Relaxed structures from a DFT study of an adlayer of PF3 on Si-terminated CoSi2(111)

They can include metastable forms and reference structures, such as a clean host or a free molecule. Learned potentials proposed many of the starting structures, and made any amorphous part.

A slab (Co36F15P5Si72), relaxed in rev-vdW-DF2 with the first 54 atoms held:
128
Lattice="11.3475 0 0 -5.6737 9.8272 0 0 0 27.5" pbc="T T F"
Si 0 2.184 6
Si 3.783 2.184 6
Si 7.565 2.184 6
Si -1.891 5.46 6
Si 1.891 5.46 6
Si 5.674 5.46 6
Si -3.782 8.735 6
Si 0 8.735 6
Si 3.783 8.735 6
Co 1.891 1.092 6.772
Co 5.674 1.092 6.772
Co 9.456 1.092 6.772
Co 0 4.368 6.772
Co 3.783 4.368 6.772
Co 7.565 4.368 6.772
Co -1.891 7.643 6.772
Co 1.891 7.643 6.772
Co 5.674 7.643 6.772
Si 0 0 7.544
Si 3.783 0 7.544
Si 7.565 0 7.544
Si -1.891 3.276 7.544
Si 1.891 3.276 7.544
Si 5.674 3.276 7.544
Si -3.783 6.552 7.544
Si 0 6.552 7.544
Si 3.783 6.552 7.544
Si 1.891 1.092 9.088
Si 5.674 1.092 9.088
Si 9.456 1.092 9.088
Si 0 4.368 9.088
Si 3.783 4.368 9.088
Si 7.565 4.368 9.088
Si -1.891 7.643 9.088
Si 1.891 7.643 9.088
Si 5.674 7.643 9.088
Co 0 0 9.861
Co 3.783 0 9.861
Co 7.565 0 9.861
Co -1.891 3.276 9.861
Co 1.891 3.276 9.861
Co 5.674 3.276 9.861
Co -3.783 6.552 9.861
Co 0 6.552 9.861
Co 3.783 6.552 9.861
Si 0 2.184 10.633
Si 3.783 2.184 10.633
Si 7.565 2.184 10.633
Si -1.891 5.46 10.633
Si 1.891 5.46 10.633
Si 5.674 5.46 10.633
Si -3.782 8.735 10.633
Si 0 8.735 10.633
Si 3.783 8.735 10.633
Si -1.9 3.312 12.147
Si 1.851 3.269 12.147
Si 0.014 6.541 12.147
Si 0.008 0.013 12.16
Si 3.744 0.013 12.167
Si 5.681 3.302 12.167
Si 7.55 6.537 12.161
Si 3.756 6.57 12.161
Si 1.89 9.807 12.167
Co 3.761 2.219 12.926
Co 7.581 2.183 12.927
Co -0.033 8.723 12.928
Co -0.047 2.209 13.016
Co 1.881 5.429 13.015
Co -1.871 5.487 13.015
Co 5.635 5.488 13.024
Co -3.801 8.708 13.023
Co 3.802 8.752 13.025
Si 5.66 1.101 13.613
Si 1.873 1.103 13.664
Si 9.437 1.097 13.69
Si -0.015 4.376 13.707
Si 3.771 4.374 13.693
Si 7.556 4.375 13.662
Si 1.875 7.649 13.664
Si -1.905 7.655 13.688
Si 5.659 7.651 13.724
Si 7.595 2.151 15.19
Si 3.774 2.262 15.19
Si -0.085 8.725 15.191
Si -0.099 2.228 15.301
Si 1.88 5.388 15.302
Si -1.846 5.521 15.301
Si 5.612 5.493 15.323
Si -3.803 8.7 15.323
Si 3.802 8.769 15.324
Co 1.847 1.119 15.95
Co 5.653 1.104 15.9
Co 7.568 4.391 15.948
Co 1.868 7.627 15.95
Co 9.39 1.093 16.467
Co 3.79 4.345 16.465
Co -0.023 4.38 16.504
Co -1.9 7.699 16.467
Si 3.762 0.159 16.551
Si 1.879 3.19 16.629
Si 5.78 3.213 16.553
Si 9.345 3.326 16.629
Si 0.057 6.621 16.63
Co 5.651 7.655 16.566
Si 1.742 9.764 16.552
Si 0.042 0.083 16.661
Si 7.575 6.472 16.66
Si 3.668 6.58 16.659
P 9.022 1.056 18.5
P 4.009 4.047 18.498
P -1.75 8.034 18.499
P -0.023 4.378 18.571
P 5.65 7.655 18.639
F 7.817 1.88 19.107
F 3.897 2.591 19.106
F -0.435 8.667 19.108
F 5.348 4.464 19.238
F -2.782 8.988 19.236
F 3.037 9.514 19.237
F 0.741 3.249 19.373
F -1.383 4.282 19.372
F 0.573 5.605 19.373
F 10.117 1.544 19.521
F 3.036 4.751 19.517
F -1.875 6.842 19.521
F 6.71 6.805 19.455
F 4.383 7.162 19.453
F 5.856 8.998 19.454

A slab (Co36F15P5Si72), relaxed in rev-vdW-DF2 with the first 54 atoms held:
128
Lattice="11.3475 0 0 -5.6737 9.8272 0 0 0 27.5" pbc="T T F"
Si 0 2.184 6
Si 3.783 2.184 6
Si 7.565 2.184 6
Si -1.891 5.46 6
Si 1.891 5.46 6
Si 5.674 5.46 6
Si -3.782 8.735 6
Si 0 8.735 6
Si 3.783 8.735 6
Co 1.891 1.092 6.772
Co 5.674 1.092 6.772
Co 9.456 1.092 6.772
Co 0 4.368 6.772
Co 3.783 4.368 6.772
Co 7.565 4.368 6.772
Co -1.891 7.643 6.772
Co 1.891 7.643 6.772
Co 5.674 7.643 6.772
Si 0 0 7.544
Si 3.783 0 7.544
Si 7.565 0 7.544
Si -1.891 3.276 7.544
Si 1.891 3.276 7.544
Si 5.674 3.276 7.544
Si -3.783 6.552 7.544
Si 0 6.552 7.544
Si 3.783 6.552 7.544
Si 1.891 1.092 9.088
Si 5.674 1.092 9.088
Si 9.456 1.092 9.088
Si 0 4.368 9.088
Si 3.783 4.368 9.088
Si 7.565 4.368 9.088
Si -1.891 7.643 9.088
Si 1.891 7.643 9.088
Si 5.674 7.643 9.088
Co 0 0 9.861
Co 3.783 0 9.861
Co 7.565 0 9.861
Co -1.891 3.276 9.861
Co 1.891 3.276 9.861
Co 5.674 3.276 9.861
Co -3.783 6.552 9.861
Co 0 6.552 9.861
Co 3.783 6.552 9.861
Si 0 2.184 10.633
Si 3.783 2.184 10.633
Si 7.565 2.184 10.633
Si -1.891 5.46 10.633
Si 1.891 5.46 10.633
Si 5.674 5.46 10.633
Si -3.782 8.735 10.633
Si 0 8.735 10.633
Si 3.783 8.735 10.633
Si 1.882 3.283 12.145
Si 0.013 0.008 12.177
Si 3.751 0.004 12.179
Si -1.899 3.313 12.165
Si 5.664 3.315 12.167
Si 0.01 6.545 12.159
Si 3.752 6.542 12.16
Si 7.559 6.539 12.17
Si 1.886 9.806 12.182
Co -0.011 2.22 12.942
Co 3.772 2.218 12.933
Co 7.558 2.197 12.885
Co -0.031 8.719 12.947
Co 1.88 5.427 13.022
Co -1.871 5.488 13.022
Co 5.639 5.49 13.022
Co -3.793 8.703 13.028
Co 3.798 8.717 12.954
Si 5.662 1.095 13.64
Si 9.444 1.094 13.646
Si 1.879 1.105 13.663
Si -0.015 4.374 13.718
Si 3.774 4.374 13.728
Si 7.556 4.376 13.674
Si 1.88 7.646 13.682
Si 5.657 7.654 13.744
Si -1.896 7.653 13.754
Si 7.544 2.169 15.133
Si -0.05 2.265 15.217
Si 3.791 2.257 15.204
Si -0.04 8.743 15.236
Si 3.788 8.738 15.246
Si 1.859 5.394 15.313
Si -1.862 5.49 15.326
Si 5.614 5.497 15.323
Si -3.807 8.722 15.334
Co 1.868 1.133 15.944
Co 5.662 1.102 15.94
Co 9.427 1.099 15.952
Co 7.546 4.396 15.963
Co 1.871 7.631 15.979
Co 3.783 4.36 16.425
Co -0.057 4.362 16.495
Co -1.902 7.689 16.453
Co 5.643 7.697 16.532
Si 7.543 0.013 16.612
Si -0.024 0.151 16.582
Si 3.767 0.159 16.584
Si 1.864 3.197 16.646
Si 5.784 3.207 16.607
Si 9.31 3.204 16.603
Si 7.545 6.478 16.686
Si 0.068 6.6 16.673
Si 3.681 6.594 16.652
P 3.95 4.151 18.473
P -1.8 7.952 18.499
P -0.239 4.158 18.552
P 5.524 7.937 18.592
F 3.859 2.728 19.155
F 5.244 4.655 19.231
F -0.485 8.532 19.17
F -2.82 8.909 19.244
F 0.354 2.877 19.267
F -1.656 4.104 19.263
F 4.123 7.762 19.327
F 5.882 9.313 19.3
F 2.916 4.879 19.418
F 0.382 5.243 19.515
F -1.984 6.726 19.474
F 6.368 7.025 19.564
F 7.087 2.154 19.673
P 7.721 0.697 19.783
F 9.201 1.136 20.162
F 7.21 0.354 21.249

A slab (Co36F15P5Si72), relaxed in rev-vdW-DF2 with the first 54 atoms held:
128
Lattice="11.3475 0 0 -5.6737 9.8272 0 0 0 27.5" pbc="T T F"
Si 0 2.184 6
Si 3.783 2.184 6
Si 7.565 2.184 6
Si -1.891 5.46 6
Si 1.891 5.46 6
Si 5.674 5.46 6
Si -3.782 8.735 6
Si 0 8.735 6
Si 3.783 8.735 6
Co 1.891 1.092 6.772
Co 5.674 1.092 6.772
Co 9.456 1.092 6.772
Co 0 4.368 6.772
Co 3.783 4.368 6.772
Co 7.565 4.368 6.772
Co -1.891 7.643 6.772
Co 1.891 7.643 6.772
Co 5.674 7.643 6.772
Si 0 0 7.544
Si 3.783 0 7.544
Si 7.565 0 7.544
Si -1.891 3.276 7.544
Si 1.891 3.276 7.544
Si 5.674 3.276 7.544
Si -3.783 6.552 7.544
Si 0 6.552 7.544
Si 3.783 6.552 7.544
Si 1.891 1.092 9.088
Si 5.674 1.092 9.088
Si 9.456 1.092 9.088
Si 0 4.368 9.088
Si 3.783 4.368 9.088
Si 7.565 4.368 9.088
Si -1.891 7.643 9.088
Si 1.891 7.643 9.088
Si 5.674 7.643 9.088
Co 0 0 9.861
Co 3.783 0 9.861
Co 7.565 0 9.861
Co -1.891 3.276 9.861
Co 1.891 3.276 9.861
Co 5.674 3.276 9.861
Co -3.783 6.552 9.861
Co 0 6.552 9.861
Co 3.783 6.552 9.861
Si 0 2.184 10.633
Si 3.783 2.184 10.633
Si 7.565 2.184 10.633
Si -1.891 5.46 10.633
Si 1.891 5.46 10.633
Si 5.674 5.46 10.633
Si -3.782 8.735 10.633
Si 0 8.735 10.633
Si 3.783 8.735 10.633
Si 1.882 3.283 12.145
Si 0.012 0.008 12.177
Si 3.751 0.004 12.179
Si -1.899 3.313 12.165
Si 5.664 3.314 12.167
Si 0.01 6.545 12.159
Si 3.752 6.542 12.16
Si 7.559 6.539 12.17
Si 1.886 9.806 12.182
Co -0.011 2.22 12.942
Co 3.772 2.218 12.933
Co 7.558 2.197 12.885
Co -0.031 8.719 12.947
Co 1.88 5.427 13.022
Co -1.871 5.488 13.022
Co 5.639 5.49 13.022
Co -3.793 8.703 13.028
Co 3.798 8.716 12.954
Si 5.662 1.095 13.639
Si 9.444 1.094 13.646
Si 1.879 1.105 13.663
Si -0.015 4.374 13.718
Si 3.774 4.374 13.728
Si 7.556 4.376 13.674
Si 1.88 7.646 13.682
Si 5.657 7.653 13.744
Si -1.897 7.653 13.754
Si 7.544 2.169 15.133
Si -0.05 2.265 15.216
Si 3.791 2.256 15.204
Si -0.04 8.742 15.236
Si 3.788 8.737 15.246
Si 1.859 5.393 15.313
Si -1.862 5.49 15.326
Si 5.614 5.497 15.323
Si -3.806 8.721 15.334
Co 1.868 1.133 15.944
Co 5.662 1.101 15.94
Co 9.427 1.098 15.951
Co 7.546 4.395 15.963
Co 1.871 7.631 15.979
Co 3.783 4.36 16.425
Co -0.057 4.361 16.495
Co -1.902 7.689 16.454
Co 5.643 7.696 16.531
Si 7.543 0.013 16.611
Si -0.024 0.15 16.581
Si 3.767 0.159 16.583
Si 1.864 3.197 16.646
Si 5.784 3.207 16.607
Si 9.311 3.204 16.602
Si 7.545 6.477 16.686
Si 0.068 6.6 16.673
Si 3.681 6.593 16.652
P 3.951 4.151 18.473
P -1.8 7.954 18.499
P -0.239 4.158 18.552
P 5.522 7.938 18.591
F 3.858 2.727 19.155
F 5.245 4.653 19.231
F -0.486 8.538 19.169
F -2.821 8.91 19.244
F 0.349 2.875 19.266
F -1.658 4.107 19.262
F 4.121 7.764 19.326
F 5.88 9.314 19.299
F 2.917 4.879 19.419
F 0.384 5.24 19.515
F -1.981 6.729 19.477
F 6.366 7.026 19.565
F 7.086 2.152 19.664
P 7.724 0.697 19.779
F 9.202 1.142 20.159
F 7.213 0.355 21.245

A slab (Co36F18P6Si72), relaxed in rev-vdW-DF2 with the first 54 atoms held:
132
Lattice="11.3475 0 0 -5.6737 9.8272 0 0 0 27.5" pbc="T T F"
Si 0 2.184 6
Si 3.783 2.184 6
Si 7.565 2.184 6
Si -1.891 5.46 6
Si 1.891 5.46 6
Si 5.674 5.46 6
Si -3.782 8.735 6
Si 0 8.735 6
Si 3.783 8.735 6
Co 1.891 1.092 6.772
Co 5.674 1.092 6.772
Co 9.456 1.092 6.772
Co 0 4.368 6.772
Co 3.783 4.368 6.772
Co 7.565 4.368 6.772
Co -1.891 7.643 6.772
Co 1.891 7.643 6.772
Co 5.674 7.643 6.772
Si 0 0 7.544
Si 3.783 0 7.544
Si 7.565 0 7.544
Si -1.891 3.276 7.544
Si 1.891 3.276 7.544
Si 5.674 3.276 7.544
Si -3.783 6.552 7.544
Si 0 6.552 7.544
Si 3.783 6.552 7.544
Si 1.891 1.092 9.088
Si 5.674 1.092 9.088
Si 9.456 1.092 9.088
Si 0 4.368 9.088
Si 3.783 4.368 9.088
Si 7.565 4.368 9.088
Si -1.891 7.643 9.088
Si 1.891 7.643 9.088
Si 5.674 7.643 9.088
Co 0 0 9.861
Co 3.783 0 9.861
Co 7.565 0 9.861
Co -1.891 3.276 9.861
Co 1.891 3.276 9.861
Co 5.674 3.276 9.861
Co -3.783 6.552 9.861
Co 0 6.552 9.861
Co 3.783 6.552 9.861
Si 0 2.184 10.633
Si 3.783 2.184 10.633
Si 7.565 2.184 10.633
Si -1.891 5.46 10.633
Si 1.891 5.46 10.633
Si 5.674 5.46 10.633
Si -3.782 8.735 10.633
Si 0 8.735 10.633
Si 3.783 8.735 10.633
Si 0.009 0.023 12.15
Si 1.89 3.256 12.15
Si 5.683 3.299 12.15
Si 7.564 6.531 12.15
Si 0.009 6.575 12.15
Si 1.89 9.807 12.15
Si 3.749 0.01 12.15
Si 9.423 3.286 12.15
Si 3.749 6.562 12.15
Co -0.039 2.208 13.005
Co 3.801 2.204 13.005
Co 7.552 2.157 13.005
Co 1.878 5.433 13.005
Co -1.873 5.48 13.005
Co 5.635 5.484 13.005
Co -3.795 8.709 13.005
Co -0.038 8.759 13.005
Co 3.801 8.755 13.005
Si 5.662 1.099 13.641
Si -0.012 4.374 13.641
Si 5.662 7.65 13.641
Si 1.879 1.099 13.654
Si 9.444 1.099 13.691
Si 3.77 4.374 13.691
Si 7.552 4.375 13.654
Si -1.904 7.65 13.691
Si 1.879 7.651 13.654
Si 7.532 2.119 15.281
Si -0.068 2.244 15.281
Si 3.84 2.211 15.281
Si 1.858 5.395 15.281
Si -1.834 5.487 15.281
Si 5.606 5.519 15.281
Si -3.816 8.671 15.281
Si -0.067 8.795 15.281
Si 3.84 8.763 15.281
Co 1.877 1.099 15.939
Co 7.551 4.375 15.94
Co 1.877 7.651 15.939
Co 9.441 1.1 16.407
Co 3.767 4.375 16.407
Co -1.907 7.652 16.407
Si 0.079 0.053 16.606
Si 3.683 0.065 16.605
Co 5.659 1.1 16.575
Si 1.869 3.18 16.606
Si 5.752 3.329 16.606
Si 9.356 3.341 16.605
Co -0.015 4.376 16.575
Si 7.543 6.456 16.606
Si 0.078 6.606 16.606
Si 3.683 6.616 16.605
Co 5.659 7.652 16.575
Si 1.87 9.731 16.606
P 9.443 1.101 18.455
P 3.768 4.375 18.455
P -1.906 7.653 18.455
P 5.66 1.099 18.648
P -0.015 4.376 18.648
P 5.658 7.651 18.648
F -0.608 1.496 19.255
F 8.452 2.025 19.256
F 3.461 3.054 19.254
F 5.064 4.77 19.257
F 2.777 5.3 19.256
F -2.212 6.332 19.256
F -0.61 8.049 19.256
F -2.898 8.578 19.254
F 3.464 9.607 19.255
F 6.614 0.142 19.463
F 4.354 0.754 19.465
F 6.014 2.405 19.462
F 0.938 3.419 19.465
F -1.322 4.031 19.463
F 0.338 5.682 19.462
F 6.612 6.692 19.463
F 4.351 7.304 19.463
F 6.012 8.955 19.464

A slab (Co36F18P6Si72), relaxed in rev-vdW-DF2 with the first 54 atoms held:
132
Lattice="11.3475 0 0 -5.6737 9.8272 0 0 0 27.5" pbc="T T F"
Si 0 2.184 6
Si 3.783 2.184 6
Si 7.565 2.184 6
Si -1.891 5.46 6
Si 1.891 5.46 6
Si 5.674 5.46 6
Si -3.782 8.735 6
Si 0 8.735 6
Si 3.783 8.735 6
Co 1.891 1.092 6.772
Co 5.674 1.092 6.772
Co 9.456 1.092 6.772
Co 0 4.368 6.772
Co 3.783 4.368 6.772
Co 7.565 4.368 6.772
Co -1.891 7.643 6.772
Co 1.891 7.643 6.772
Co 5.674 7.643 6.772
Si 0 0 7.544
Si 3.783 0 7.544
Si 7.565 0 7.544
Si -1.891 3.276 7.544
Si 1.891 3.276 7.544
Si 5.674 3.276 7.544
Si -3.783 6.552 7.544
Si 0 6.552 7.544
Si 3.783 6.552 7.544
Si 1.891 1.092 9.088
Si 5.674 1.092 9.088
Si 9.456 1.092 9.088
Si 0 4.368 9.088
Si 3.783 4.368 9.088
Si 7.565 4.368 9.088
Si -1.891 7.643 9.088
Si 1.891 7.643 9.088
Si 5.674 7.643 9.088
Co 0 0 9.861
Co 3.783 0 9.861
Co 7.565 0 9.861
Co -1.891 3.276 9.861
Co 1.891 3.276 9.861
Co 5.674 3.276 9.861
Co -3.783 6.552 9.861
Co 0 6.552 9.861
Co 3.783 6.552 9.861
Si 0 2.184 10.633
Si 3.783 2.184 10.633
Si 7.565 2.184 10.633
Si -1.891 5.46 10.633
Si 1.891 5.46 10.633
Si 5.674 5.46 10.633
Si -3.782 8.735 10.633
Si 0 8.735 10.633
Si 3.783 8.735 10.633
Si 3.785 0.029 12.172
Si 1.915 3.264 12.18
Si 5.67 3.27 12.159
Si 9.438 3.286 12.19
Si 3.777 6.55 12.162
Si 7.55 6.543 12.176
Si 0.01 6.569 12.188
Si -5.649 9.821 12.179
Si 1.859 9.817 12.176
Co 0.01 2.184 12.911
Co 1.91 5.448 12.946
Co 5.645 5.446 12.945
Co 3.781 8.739 12.893
Co 3.813 2.199 13.033
Co 7.534 2.167 12.959
Co -1.894 5.488 12.955
Co -3.751 8.726 12.955
Co -0.038 8.756 13.028
Si 1.89 1.092 13.701
Si 9.456 1.098 13.662
Si -0.002 4.369 13.68
Si 3.773 4.374 13.743
Si 7.554 4.37 13.68
Si 1.892 7.645 13.672
Si 5.672 7.648 13.661
Si 5.67 1.098 13.784
Si -1.902 7.643 13.776
Si -0.023 2.179 15.194
Si 1.922 5.437 15.238
Si 5.596 5.466 15.223
Si 3.799 8.765 15.151
Si 3.795 2.228 15.34
Si 7.545 2.163 15.256
Si -1.911 5.481 15.259
Si -3.785 8.72 15.252
Si -0.045 8.758 15.341
Co 1.886 1.095 16.007
Co 9.45 1.103 15.973
Co -0.015 4.373 15.983
Co 7.532 4.37 15.971
Co 1.876 7.654 15.956
Co 5.659 7.657 15.962
Co 3.755 4.399 16.399
Co -1.919 7.624 16.418
Co 5.677 1.085 16.496
Si 9.445 3.281 16.64
Si 0.082 6.501 16.63
Si 7.431 6.495 16.619
Si 3.766 6.711 16.626
Si 2.009 9.771 16.621
Si 3.681 0.036 16.683
Si 11.322 0.005 16.651
Si 1.772 3.231 16.678
Si 5.729 3.341 16.652
P 3.707 4.613 18.453
P -1.998 7.403 18.475
P 5.892 1.038 18.563
F -2.081 5.952 19.11
F 2.486 5.325 19.16
F 4.866 5.382 19.206
F 6.574 2.262 19.306
F -3.162 8.065 19.305
F 1.079 9.749 19.295
F 3.727 3.331 19.381
F -0.803 7.91 19.375
F 4.628 0.904 19.497
F -0.534 1.546 19.502
P 0.768 2.32 20.023
F 1.689 1.046 20.251
P 3.928 8.496 20.282
F 5.451 8.414 20.736
F 7.152 4.72 20.976
F 3.37 7.308 21.183
F 3.481 9.695 21.229
P 8.445 3.835 21.276
F 0.295 2.518 21.53
F 7.779 2.837 22.319
F -2.214 4.819 22.319

A slab (Co36F18P6Si72), relaxed in rev-vdW-DF2 with the first 54 atoms held:
132
Lattice="11.3475 0 0 -5.6737 9.8272 0 0 0 27.5" pbc="T T F"
Si 0 2.184 6
Si 3.783 2.184 6
Si 7.565 2.184 6
Si -1.891 5.46 6
Si 1.891 5.46 6
Si 5.674 5.46 6
Si -3.782 8.735 6
Si 0 8.735 6
Si 3.783 8.735 6
Co 1.891 1.092 6.772
Co 5.674 1.092 6.772
Co 9.456 1.092 6.772
Co 0 4.368 6.772
Co 3.783 4.368 6.772
Co 7.565 4.368 6.772
Co -1.891 7.643 6.772
Co 1.891 7.643 6.772
Co 5.674 7.643 6.772
Si 0 0 7.544
Si 3.783 0 7.544
Si 7.565 0 7.544
Si -1.891 3.276 7.544
Si 1.891 3.276 7.544
Si 5.674 3.276 7.544
Si -3.783 6.552 7.544
Si 0 6.552 7.544
Si 3.783 6.552 7.544
Si 1.891 1.092 9.088
Si 5.674 1.092 9.088
Si 9.456 1.092 9.088
Si 0 4.368 9.088
Si 3.783 4.368 9.088
Si 7.565 4.368 9.088
Si -1.891 7.643 9.088
Si 1.891 7.643 9.088
Si 5.674 7.643 9.088
Co 0 0 9.861
Co 3.783 0 9.861
Co 7.565 0 9.861
Co -1.891 3.276 9.861
Co 1.891 3.276 9.861
Co 5.674 3.276 9.861
Co -3.783 6.552 9.861
Co 0 6.552 9.861
Co 3.783 6.552 9.861
Si 0 2.184 10.633
Si 3.783 2.184 10.633
Si 7.565 2.184 10.633
Si -1.891 5.46 10.633
Si 1.891 5.46 10.633
Si 5.674 5.46 10.633
Si -3.782 8.735 10.633
Si 0 8.735 10.633
Si 3.783 8.735 10.633
Si 3.785 0.028 12.172
Si 1.914 3.265 12.179
Si 5.671 3.273 12.159
Si 9.437 3.286 12.19
Si 7.549 6.542 12.176
Si 0.01 6.57 12.188
Si 3.777 6.551 12.163
Si -5.651 9.82 12.178
Si 1.861 9.817 12.176
Co 0.008 2.184 12.908
Co 1.91 5.448 12.946
Co 5.645 5.448 12.948
Co 3.781 8.738 12.896
Co 3.814 2.201 13.03
Co 7.534 2.168 12.96
Co -1.894 5.488 12.954
Co -3.752 8.723 12.954
Co -0.037 8.757 13.027
Si 1.889 1.092 13.694
Si 9.455 1.097 13.663
Si -0.003 4.369 13.678
Si 3.774 4.375 13.743
Si 7.554 4.371 13.682
Si 1.893 7.645 13.675
Si 5.672 7.648 13.67
Si 5.671 1.099 13.781
Si -1.902 7.643 13.776
Si -0.028 2.178 15.189
Si 1.922 5.438 15.237
Si 5.596 5.471 15.229
Si 3.8 8.763 15.157
Si 3.795 2.229 15.334
Si 7.546 2.166 15.257
Si -1.913 5.48 15.258
Si -3.789 8.718 15.25
Si -0.041 8.759 15.339
Co 1.887 1.095 15.994
Co 9.448 1.104 15.974
Co -0.018 4.372 15.979
Co 7.533 4.372 15.975
Co 1.879 7.653 15.96
Co 5.659 7.66 15.978
Co 3.751 4.396 16.399
Co -1.916 7.627 16.406
Co 5.676 1.087 16.501
Si 5.728 3.344 16.647
Si 0.084 6.498 16.624
Si 7.434 6.497 16.63
Si 3.767 6.704 16.645
Si 2.004 9.773 16.619
Si 3.68 0.039 16.669
Si 11.326 0.018 16.655
Si 1.763 3.227 16.663
Si 9.447 3.279 16.653
P 3.658 4.536 18.456
P -1.96 7.427 18.463
P 5.861 1.046 18.569
F -2.086 5.992 19.117
F 2.459 5.271 19.178
F 6.799 0.005 19.32
F 6.419 2.321 19.334
F 3.598 3.209 19.319
F 4.834 5.215 19.269
F -0.729 7.9 19.335
F -3.083 8.14 19.312
F 4.597 0.811 19.489
F 9.869 0.084 19.716
F 0.747 2.213 19.908
P 4.019 8.359 20.065
F 5.527 8.085 20.499
P 8.982 3.352 20.639
F 7.778 4.329 21.011
P 1.53 1.456 21.088
F -1.251 4.043 21.543
F 3.4 8.536 21.515
F 8.599 2.168 21.63
F 2.042 2.753 21.853
F 0.267 1.155 22.006

A slab (Co36F21P7Si72), relaxed in rev-vdW-DF2 with the first 54 atoms held:
136
Lattice="11.3475 0 0 -5.6737 9.8272 0 0 0 27.5" pbc="T T F"
Si 0 2.184 6
Si 3.783 2.184 6
Si 7.565 2.184 6
Si -1.891 5.46 6
Si 1.891 5.46 6
Si 5.674 5.46 6
Si -3.782 8.735 6
Si 0 8.735 6
Si 3.783 8.735 6
Co 1.891 1.092 6.772
Co 5.674 1.092 6.772
Co 9.456 1.092 6.772
Co 0 4.368 6.772
Co 3.783 4.368 6.772
Co 7.565 4.368 6.772
Co -1.891 7.643 6.772
Co 1.891 7.643 6.772
Co 5.674 7.643 6.772
Si 0 0 7.544
Si 3.783 0 7.544
Si 7.565 0 7.544
Si -1.891 3.276 7.544
Si 1.891 3.276 7.544
Si 5.674 3.276 7.544
Si -3.783 6.552 7.544
Si 0 6.552 7.544
Si 3.783 6.552 7.544
Si 1.891 1.092 9.088
Si 5.674 1.092 9.088
Si 9.456 1.092 9.088
Si 0 4.368 9.088
Si 3.783 4.368 9.088
Si 7.565 4.368 9.088
Si -1.891 7.643 9.088
Si 1.891 7.643 9.088
Si 5.674 7.643 9.088
Co 0 0 9.861
Co 3.783 0 9.861
Co 7.565 0 9.861
Co -1.891 3.276 9.861
Co 1.891 3.276 9.861
Co 5.674 3.276 9.861
Co -3.783 6.552 9.861
Co 0 6.552 9.861
Co 3.783 6.552 9.861
Si 0 2.184 10.633
Si 3.783 2.184 10.633
Si 7.565 2.184 10.633
Si -1.891 5.46 10.633
Si 1.891 5.46 10.633
Si 5.674 5.46 10.633
Si -3.782 8.735 10.633
Si 0 8.735 10.633
Si 3.783 8.735 10.633
Si -1.857 3.247 12.19
Si 1.878 3.244 12.19
Si 5.685 3.25 12.2
Si 0.015 6.535 12.174
Si -3.772 6.566 12.189
Si 3.8 6.568 12.19
Si -5.66 9.823 12.172
Si -1.883 9.821 12.174
Si 1.911 9.824 12.175
Co -1.878 5.444 12.91
Co 1.907 5.442 12.91
Co 5.686 5.457 12.922
Co 0.015 8.722 12.901
Co 0.008 2.138 13.038
Co 3.766 2.161 12.962
Co 7.603 2.163 12.961
Co -3.774 8.76 12.965
Co 3.798 8.763 12.97
Si 5.682 1.079 13.681
Si 0.01 4.363 13.696
Si 3.792 4.362 13.692
Si 7.574 4.364 13.691
Si -1.885 7.635 13.672
Si 1.903 7.632 13.673
Si 5.683 7.644 13.709
Si 1.9 1.083 13.801
Si 9.459 1.087 13.803
Si -1.886 5.481 15.198
Si 1.89 5.472 15.202
Si 5.673 5.468 15.227
Si 0.003 8.689 15.168
Si 3.76 2.173 15.274
Si 7.585 2.176 15.27
Si -3.768 8.752 15.272
Si 3.765 8.758 15.278
Si 0.002 2.153 15.364
Co 5.676 1.088 15.966
Co 0.002 4.368 15.992
Co 3.783 4.368 15.996
Co 7.562 4.374 15.997
Co -1.892 7.635 15.973
Co 1.893 7.631 15.975
Co 5.671 7.658 16.016
Co 1.912 1.09 16.418
Co 9.425 1.111 16.444
Si -1.765 9.747 16.637
Si 1.77 9.741 16.641
Si 5.67 3.287 16.651
Si -1.897 3.416 16.667
Si 1.896 3.401 16.69
Si 3.774 6.541 16.669
Si 7.566 6.546 16.67
Si 0 6.552 16.674
Si 5.66 9.741 16.717
P 2.158 1.048 18.475
P 9.11 1.22 18.494
F 7.707 1.688 19.066
F 3.446 1.671 19.154
F -3.527 9.498 19.25
F 1.114 1.775 19.416
F 9.972 2.157 19.424
F 3.578 9.735 19.379
F 5.281 5.32 19.749
F -1.219 5.699 19.792
P 4.425 6.67 19.824
P -2.793 5.967 19.922
F -0.858 8.751 19.866
F 1.845 4.683 20.044
F 5.655 7.669 20.01
F 1.277 7.692 20.07
F 8.127 4.455 20.194
P 0.446 8.85 20.79
P 1.175 4.107 21.386
F -2.8 6.46 21.432
F 4.014 6.573 21.354
P 5.81 2.662 21.723
F 2.437 3.252 21.864
F -0.102 8 22.01
F 7.28 2.308 22.232
F 1.426 5.379 22.303
F 5.595 3.968 22.605
F 5.022 1.637 22.663
